Relaxed point defects in Mg14CdZnO16 (P4/mmm)

Each is one defect in a periodic cell, named by the atoms that it adds and removes. Nearby atoms may have rearranged, and its site needn't be the most stable one. Unless it was free, the lattice is the bulk crystal's, which may come from another functional.

Sc in place of one Mg atom (Cd3Mg41O48ScZn3, charge +1), loosely relaxed in r2SCAN:
96
Lattice="0 8.5041 4.2585 -8.5041 0 4.2585 8.5041 0 8.5169" pbc="T T T"
Mg -4.247 0 2.127
O -2.258 0 2.125
O 0.007 2.26 2.118
Mg -0.031 4.251 2.163
O -8.497 0.003 4.258
Mg 2.171 0.002 4.255
O 4.248 -0.001 4.256
Mg -4.214 2.093 4.257
O -2.121 2.126 4.255
O 2.127 2.128 4.256
Mg 0.001 2.166 4.261
O 0.005 4.249 4.257
O -4.239 4.251 4.253
Mg -2.109 4.251 4.263
Mg 2.131 4.251 4.28
Mg 0.001 6.331 4.265
O -2.121 6.378 4.256
O -6.243 0 6.381
Cd -0.005 0.005 6.384
Mg 4.254 0.005 6.38
Mg -6.357 2.112 6.422
O -4.257 2.128 6.379
Mg -2.144 2.144 6.389
Mg 2.145 2.148 6.382
O 4.249 2.121 6.386
O 0 2.26 6.385
O -6.396 4.249 6.383
Zn -4.214 4.249 6.418
O -2.117 4.251 6.383
Mg 0 4.252 6.387
O 2.118 4.25 6.386
O -0.001 6.244 6.385
Mg -6.356 6.385 6.42
O -4.257 6.377 6.378
Mg -2.142 6.356 6.391
Mg 2.146 6.352 6.387
Cd -0.003 8.498 6.389
Mg -2.181 0.004 8.514
Mg 2.173 0.023 8.507
O 4.25 0.002 8.515
Mg 6.33 0.003 8.515
Mg -4.249 2.127 8.52
O -2.124 2.125 8.516
O 2.125 2.134 8.512
Mg 4.251 2.13 8.509
O 6.375 2.13 8.515
Mg -0.003 2.171 8.506
O -4.255 4.25 8.511
Mg -2.13 4.251 8.514
O 0 4.251 8.514
Mg 2.126 4.256 8.492
O 4.245 4.252 8.511
Mg 6.355 4.253 8.507
Mg 0 6.331 8.51
O -6.376 6.374 8.514
Mg -4.245 6.371 8.518
O -2.123 6.375 8.516
O 2.125 6.379 8.513
Mg 4.251 6.378 8.507
Mg -6.331 8.486 8.522
O -4.256 8.5 8.512
Mg -2.169 8.496 8.516
O 0.002 8.502 8.516
Cd -0.009 0.001 10.646
O 2.261 -0.001 10.645
Mg -2.155 2.147 10.639
Mg 2.148 2.116 10.606
O 4.247 2.129 10.648
Mg 6.358 2.142 10.645
O 0.007 2.263 10.649
Zn -4.255 4.252 10.637
O -2.12 4.251 10.647
Mg -0.032 4.254 10.607
O 2.108 4.252 10.645
Zn 4.285 4.253 10.603
O 6.387 4.252 10.642
O -4.254 6.383 10.642
Mg -2.154 6.357 10.641
Mg 2.147 6.388 10.606
O 4.248 6.376 10.648
Mg 6.356 6.362 10.644
Mg -4.249 8.5 10.647
O -2.259 8.502 10.645
O 2.26 8.501 10.647
O 6.244 8.503 10.646
O 0.005 6.245 10.652
Mg -0.037 2.139 12.772
O 2.128 2.128 12.771
O 0.008 4.251 12.773
Sc 2.14 4.257 12.771
O -2.128 6.374 12.775
Mg -0.036 6.363 12.773
O 2.127 6.383 12.773
Mg 4.288 6.408 12.771
O 0.009 8.499 12.774
O 0.006 6.243 14.898

One O vacancy (Cd4Mg56O63Zn4), relaxed in r2SCAN:
127
Lattice="-8.5041 -8.5041 0 8.5041 -8.5041 0 0 8.5041 8.5169" pbc="T T T"
Mg 0 -14.689 0
Mg -2.143 -12.732 0
O 0 -12.705 0
Mg 2.143 -12.732 0
Mg -4.228 -10.648 0
O -2.12 -10.625 0
Mg 0 -10.642 0
O 2.12 -10.625 0
Mg 4.228 -10.648 0
Mg -6.185 -8.504 0
O -4.201 -8.504 0
Mg -2.138 -8.504 0
O 0 -8.504 0
Mg 2.138 -8.504 0
O 4.201 -8.504 0
Mg 6.185 -8.504 0
O -6.365 -6.365 0
Mg -4.228 -6.361 0
O -2.12 -6.384 0
Mg 0 -6.366 0
O 2.12 -6.384 0
Mg 4.228 -6.361 0
O 6.365 -6.365 0
O -4.252 -4.252 0
Mg -2.143 -4.276 0
O 0 -4.303 0
Mg 2.143 -4.276 0
O 4.252 -4.252 0
Mg 0 -2.319 0
O -2.139 -2.139 0
O 2.139 -2.139 0
Cd 0 0 1.619
O 0 -14.752 2.097
O -2.12 -12.749 2.129
O 2.12 -12.749 2.129
O -4.245 -10.624 2.129
Mg -2.139 -10.643 2.146
Mg 2.139 -10.643 2.146
O 4.245 -10.624 2.129
O -6.248 -8.504 2.097
O 6.248 -8.504 2.097
Mg -6.356 -6.356 2.122
O -4.245 -6.384 2.129
Mg -2.139 -6.365 2.146
Mg 2.139 -6.365 2.146
O 4.245 -6.384 2.129
Mg 6.356 -6.356 2.122
Zn -4.252 -4.252 2.137
O -2.12 -4.259 2.129
O 2.12 -4.259 2.129
Zn 4.252 -4.252 2.137
O 0 -2.256 2.097
Mg -2.148 -2.148 2.122
Mg 2.148 -2.148 2.122
Mg 0 -12.732 2.151
O 0 -10.737 2.15
Mg -4.228 -8.504 2.151
O -2.233 -8.504 2.15
Cd 0 -8.504 2.21
O 2.233 -8.504 2.15
Mg 4.228 -8.504 2.151
O 0 -6.271 2.15
Mg 0 -4.276 2.151
O 0 0 4.083
O -6.378 -6.378 4.24
O 6.378 -6.378 4.24
O -2.126 -2.126 4.24
Mg 0 -2.129 4.195
O 2.126 -2.126 4.24
Mg -2.129 0 4.195
Mg 2.129 0 4.195
Mg 0 2.129 4.195
Mg 0 -10.633 4.322
Mg -2.129 -8.504 4.322
Mg 2.129 -8.504 4.322
Mg -4.252 -6.378 4.258
O -2.126 -6.378 4.277
Mg 0 -6.376 4.322
O 2.126 -6.378 4.277
Mg 4.252 -6.378 4.258
Mg -6.378 -4.252 4.258
O -4.252 -4.252 4.258
Mg -2.126 -4.252 4.258
O 0 -4.252 4.258
Mg 2.126 -4.252 4.258
O 4.252 -4.252 4.258
Mg 6.378 -4.252 4.258
O -6.378 -2.126 4.277
Mg -4.252 -2.126 4.258
Mg 4.252 -2.126 4.258
O 6.378 -2.126 4.277
O -4.252 0 4.258
O 4.252 0 4.258
O 0 4.252 4.258
O 0 -8.504 4.434
Cd 0 0 6.307
Mg -2.148 -6.356 6.395
Mg 2.148 -6.356 6.395
O 0 -6.248 6.42
Zn -4.252 -4.252 6.38
Zn 4.252 -4.252 6.38
O -2.12 -4.245 6.388
Mg 0 -4.228 6.366
O 2.12 -4.245 6.388
O 0 -2.233 6.367
Mg -6.356 -2.148 6.395
O -4.245 -2.12 6.388
Mg -2.139 -2.139 6.371
Mg 2.139 -2.139 6.371
O 4.245 -2.12 6.388
Mg 6.356 -2.148 6.395
O -6.248 0 6.42
Mg -4.228 0 6.366
O -2.233 0 6.367
O 2.233 0 6.367
Mg 4.228 0 6.366
O 6.248 0 6.42
O -4.245 2.12 6.388
Mg -2.139 2.139 6.371
Mg 2.139 2.139 6.371
O 4.245 2.12 6.388
O 0 2.233 6.367
O -2.12 4.245 6.388
Mg 0 4.228 6.366
O 2.12 4.245 6.388
O 0 6.248 6.42
Cd 0 -8.504 6.898
